Relaxed crystal structures

Lu2CrF8 (Cmmm), relaxed in r2SCAN+U:
{"group": "Cmmm", "cell": {"a": 17.524, "b": 5.839, "c": 4.265}, "sites": [["Cr", "2a", 0, 0, 0], ["Lu", "4g", 0.3384, 0, 0], ["F", "8p", 0.0779, 0.2357, 0], ["F", "4e", 0.25, 0.25, 0], ["F", "4h", 0.3403, 0, 0.5]]}
